Relaxed structures: Fm-3m Pd(111) on I4/mcm W5Si3(101)

8 cells of Pd(111) on 1 of W5Si3(101), with [21-3] along [1-1-1]; the film is strained by +0.5% and −2.1% in the plane and +1.0% along its normal. The learned potential PET-MAD placed the film on the substrate, for up to three pairs of terminations. DFT then relaxed up to 6 Å on each side of the interface, with the rest of the substrate held and the rest of the film rigid, and the same atoms of each slab alone.

The interface (Pd48Si18W30), relaxed in r2SCAN+rVV10:
96
Lattice="7.2181 0 0 0.8402 7.169 0 0 0 38.4" pbc="T T F"
W 6.858 3.23 6.774
Si 4.474 4.111 6.946
Si 3.027 0.553 6.969
W 0.497 0.773 7.114
Si 1.091 5.264 7.294
W 5.949 6.189 7.272
W 2.231 2.974 7.545
W 5.058 1.725 7.965
W 3.244 5.76 8.546
Si 7.347 2.296 9.146
W 6.099 4.461 9.232
W 7.815 6.931 9.298
Si 3.798 3.392 9.405
W 2.405 1.169 9.541
Si 5.229 6.816 9.746
W 1.455 4.172 10.157
W 5.268 1.801 10.785
Si 2.328 6.331 11.157
W 4.314 4.814 11.437
W 6.986 6.2 11.54
Si 2.945 2.627 11.573
W 0.613 1.516 11.668
Si 6.55 3.673 11.912
W 3.464 0.211 12.316
W 1.577 4.274 12.978
Si 5.71 0.812 13.382
W 4.437 2.995 13.643
Si 2.115 1.861 13.756
W 6.13 5.447 13.779
W 1.624 6.828 13.815
Si 3.574 5.327 14.13
W 6.996 2.682 14.459
W 3.622 0.302 15.181
Si 0.6 4.81 15.625
W 2.63 3.324 15.793
W 6.212 0.061 15.944
Si 1.268 1.117 15.935
W 5.257 4.765 16.064
Si 4.914 2.228 16.175
W 2.628 5.902 16.665
W 7.179 2.776 17.35
W 2.765 1.507 17.92
W 7.005 5.485 18.129
Si 4.612 6.316 18.209
Si 0.49 0.385 18.279
W 4.545 3.708 18.287
W 5.335 1.072 18.425
Si 1.939 3.93 18.419
Pd 2.605 6.003 19.609
Pd 1.159 1.577 20.23
Pd 0.563 4.239 20.378
Pd 5.214 5.192 20.366
Pd 7.236 6.953 20.439
Pd 3.719 0.652 20.456
Pd 5.758 2.531 20.457
Pd 3.149 3.331 20.45
Pd 0.766 0.06 22.599
Pd 7.382 2.739 22.647
Pd 2.146 4.587 22.628
Pd 4.154 6.32 22.643
Pd 5.342 0.958 22.709
Pd 2.732 1.859 22.691
Pd 4.741 3.656 22.712
Pd 6.768 5.439 22.677
Pd 2.252 0.375 24.918
Pd 6.88 1.269 24.918
Pd 4.265 2.167 24.945
Pd 1.667 3.078 24.915
Pd 6.287 3.955 24.925
Pd 3.671 4.86 24.919
Pd 1.079 5.765 24.908
Pd 5.686 6.642 24.924
Pd 3.783 0.681 27.171
Pd 1.181 1.577 27.171
Pd 5.798 2.473 27.171
Pd 3.196 3.369 27.171
Pd 0.594 4.265 27.171
Pd 5.21 5.162 27.171
Pd 2.609 6.058 27.171
Pd 7.225 6.954 27.171
Pd 0.714 0.072 29.418
Pd 5.33 0.968 29.418
Pd 2.728 1.864 29.418
Pd 7.345 2.76 29.418
Pd 4.743 3.656 29.418
Pd 2.141 4.552 29.418
Pd 6.758 5.449 29.418
Pd 4.156 6.345 29.418
Pd 2.26 0.365 31.693
Pd 6.876 1.261 31.693
Pd 4.274 2.157 31.693
Pd 1.673 3.053 31.693
Pd 6.289 3.95 31.693
Pd 3.687 4.846 31.693
Pd 1.085 5.742 31.693
Pd 5.702 6.638 31.693

The strained slab of Fm-3m Pd(111) alone (Pd48), relaxed in r2SCAN+rVV10:
48
Lattice="7.2181 0 0 0.8402 7.169 0 0 0 25.6" pbc="T T F"
Pd 3.832 0.642 7.184
Pd 1.23 1.538 7.184
Pd 5.846 2.434 7.184
Pd 3.245 3.33 7.184
Pd 0.643 4.226 7.184
Pd 5.259 5.122 7.184
Pd 2.657 6.018 7.183
Pd 7.274 6.914 7.184
Pd 0.75 0.046 9.441
Pd 5.367 0.942 9.441
Pd 2.765 1.838 9.441
Pd 7.381 2.734 9.441
Pd 4.78 3.63 9.441
Pd 2.178 4.526 9.441
Pd 6.794 5.422 9.441
Pd 4.192 6.319 9.441
Pd 2.281 0.352 11.682
Pd 6.897 1.248 11.682
Pd 4.296 2.144 11.682
Pd 1.694 3.04 11.682
Pd 6.31 3.936 11.682
Pd 3.708 4.832 11.682
Pd 1.107 5.728 11.682
Pd 5.723 6.625 11.682
Pd 3.837 0.629 13.922
Pd 1.235 1.525 13.922
Pd 5.852 2.422 13.922
Pd 3.25 3.318 13.922
Pd 0.648 4.214 13.922
Pd 5.265 5.11 13.922
Pd 2.663 6.006 13.922
Pd 7.279 6.902 13.922
Pd 0.768 0.02 16.169
Pd 5.384 0.916 16.169
Pd 2.783 1.813 16.169
Pd 7.399 2.709 16.169
Pd 4.797 3.605 16.169
Pd 2.195 4.501 16.169
Pd 6.812 5.397 16.169
Pd 4.21 6.293 16.169
Pd 2.314 0.314 18.444
Pd 6.93 1.21 18.444
Pd 4.328 2.106 18.444
Pd 1.727 3.002 18.444
Pd 6.343 3.898 18.444
Pd 3.741 4.794 18.444
Pd 1.14 5.69 18.444
Pd 5.756 6.586 18.444

The interface (Pd48Si18W30), relaxed in r2SCAN+rVV10:
96
Lattice="7.2181 0 0 0.8402 7.169 0 0 0 38.4" pbc="T T F"
W 3.081 5.732 6.556
Si 3.139 0.839 7.031
W 6.935 3.111 7.075
Si 4.581 3.942 7.328
W 0.652 0.61 7.47
W 5.751 6.215 7.586
Si 0.871 5.255 7.75
W 2.203 3.08 7.856
W 5.118 1.664 8.374
W 3.202 5.76 9.021
Si 7.371 2.312 9.458
W 6.076 4.485 9.596
W 7.827 6.947 9.698
Si 3.785 3.366 9.765
W 2.396 1.173 9.908
Si 5.232 6.829 10.122
W 1.445 4.167 10.54
W 5.266 1.805 11.185
Si 2.301 6.323 11.595
W 4.305 4.8 11.818
Si 2.941 2.616 11.934
W 6.97 6.201 11.934
W 0.613 1.516 12.05
Si 6.55 3.673 12.295
W 3.464 0.211 12.698
W 1.577 4.274 13.361
Si 5.709 0.811 13.769
W 4.45 2.975 14.037
Si 2.115 1.863 14.131
W 6.121 5.463 14.154
W 1.601 6.85 14.225
Si 3.57 5.35 14.472
W 7.002 2.685 14.834
W 3.622 0.34 15.599
Si 0.643 4.821 15.962
W 2.658 3.324 16.16
Si 1.244 1.133 16.333
W 6.176 0.036 16.4
W 5.248 4.738 16.38
Si 4.896 2.156 16.724
W 2.656 5.939 17.026
W 7.129 2.818 17.675
W 2.732 1.594 18.311
Si 4.844 6.526 18.348
W 7.116 5.451 18.458
Si 0.292 0.504 18.65
W 4.543 3.769 18.578
Si 1.959 3.987 18.714
Pd 2.691 6.041 19.818
Pd 5.883 2.428 20.394
Pd 3.893 0.614 20.505
Pd 1.25 1.526 20.586
Pd 5.306 5.146 20.6
Pd 3.233 3.275 20.696
Pd 0.656 4.212 20.712
Pd 7.306 6.92 20.66
Pd 5.405 0.902 22.84
Pd 4.226 6.269 22.811
Pd 1.672 7.131 22.847
Pd 2.811 1.766 22.89
Pd 7.428 2.662 22.877
Pd 4.85 3.57 22.863
Pd 2.243 4.491 22.896
Pd 6.835 5.385 22.932
Pd 2.33 0.298 25.126
Pd 6.944 1.187 25.116
Pd 4.347 2.095 25.124
Pd 1.746 2.99 25.136
Pd 6.363 3.88 25.14
Pd 3.772 4.784 25.116
Pd 1.161 5.682 25.145
Pd 5.76 6.582 25.12
Pd 3.863 0.609 27.377
Pd 1.261 1.505 27.377
Pd 5.878 2.401 27.377
Pd 3.276 3.297 27.377
Pd 0.674 4.193 27.377
Pd 5.29 5.089 27.377
Pd 2.689 5.985 27.377
Pd 7.305 6.881 27.377
Pd 0.794 0 29.624
Pd 5.41 0.896 29.624
Pd 2.808 1.792 29.624
Pd 7.425 2.688 29.624
Pd 4.823 3.584 29.624
Pd 2.221 4.48 29.624
Pd 6.838 5.376 29.624
Pd 4.236 6.272 29.624
Pd 2.34 0.293 31.899
Pd 6.956 1.189 31.899
Pd 4.354 2.085 31.899
Pd 1.752 2.981 31.899
Pd 6.369 3.877 31.899
Pd 3.767 4.773 31.899
Pd 1.165 5.67 31.899
Pd 5.782 6.566 31.899

The interface (Pd48Si18W30), relaxed in r2SCAN+rVV10:
96
Lattice="7.2181 0 0 0.8402 7.169 0 0 0 38.4" pbc="T T F"
Si 3.078 0.499 6.577
Si 4.639 4.054 6.768
W 0.588 0.555 6.888
W 5.978 6.251 6.99
W 2.308 2.836 7.22
Si 0.989 5.045 7.158
W 5.044 1.658 7.723
W 3.222 5.75 8.206
Si 7.35 2.299 8.656
W 6.102 4.467 8.974
W 7.861 6.914 9.043
Si 3.804 3.4 9.078
W 2.43 1.165 9.227
Si 5.218 6.803 9.425
W 1.445 4.147 9.81
W 5.262 1.792 10.464
Si 2.323 6.306 10.884
W 4.307 4.805 11.127
W 6.973 6.207 11.245
W 0.613 1.514 11.331
Si 2.943 2.622 11.255
Si 6.55 3.673 11.601
W 3.464 0.211 12.005
W 1.577 4.274 12.668
Si 5.71 0.812 13.072
W 4.428 2.969 13.316
Si 2.1 1.869 13.432
W 6.13 5.453 13.432
W 1.593 6.847 13.519
Si 3.592 5.331 13.771
W 6.995 2.683 14.133
W 3.619 0.333 14.849
Si 0.605 4.811 15.301
W 2.642 3.31 15.461
Si 1.229 1.144 15.631
W 6.161 0.035 15.734
W 5.27 4.665 15.694
Si 4.86 2.183 16.002
W 2.653 5.915 16.198
W 7.123 2.835 17.035
Si 4.912 6.458 17.417
W 2.748 1.488 17.6
W 7.303 5.44 17.874
W 4.283 3.883 17.993
Si 0.447 0.551 18.059
W 5.348 1.247 18.378
Si 1.761 3.624 18.605
W 2.752 5.918 18.783
Pd 6.247 3.347 19.775
Pd 5.512 6.058 19.808
Pd 6.789 0.641 20.476
Pd 4.184 1.607 20.545
Pd 1.568 2.431 20.574
Pd 3.606 4.235 20.64
Pd 0.93 5.148 20.565
Pd 3.07 7.029 20.9
Pd 5.801 1.968 22.708
Pd 5.248 4.63 22.668
Pd 0.569 3.696 22.807
Pd 7.224 6.401 22.786
Pd 3.861 0.113 22.897
Pd 3.183 2.787 22.875
Pd 2.589 5.467 22.94
Pd 1.117 1.042 22.951
Pd 6.723 4.924 25.047
Pd 5.331 0.458 25.084
Pd 2.714 1.318 25.13
Pd 7.3 2.244 25.102
Pd 4.731 3.136 25.051
Pd 2.102 3.997 25.115
Pd 4.152 5.797 25.108
Pd 1.521 6.691 25.133
Pd 6.841 0.732 27.347
Pd 4.239 1.628 27.347
Pd 1.637 2.524 27.347
Pd 6.254 3.421 27.347
Pd 3.652 4.317 27.347
Pd 1.05 5.213 27.347
Pd 5.666 6.109 27.347
Pd 3.065 7.005 27.347
Pd 3.772 0.123 29.594
Pd 1.17 1.019 29.594
Pd 5.786 1.915 29.594
Pd 3.184 2.812 29.594
Pd 0.583 3.708 29.594
Pd 5.199 4.604 29.594
Pd 2.597 5.5 29.594
Pd 7.214 6.396 29.594
Pd 5.318 0.416 31.868
Pd 2.716 1.312 31.868
Pd 7.332 2.209 31.868
Pd 4.73 3.105 31.868
Pd 2.129 4.001 31.868
Pd 6.745 4.897 31.868
Pd 4.143 5.793 31.868
Pd 1.541 6.689 31.868
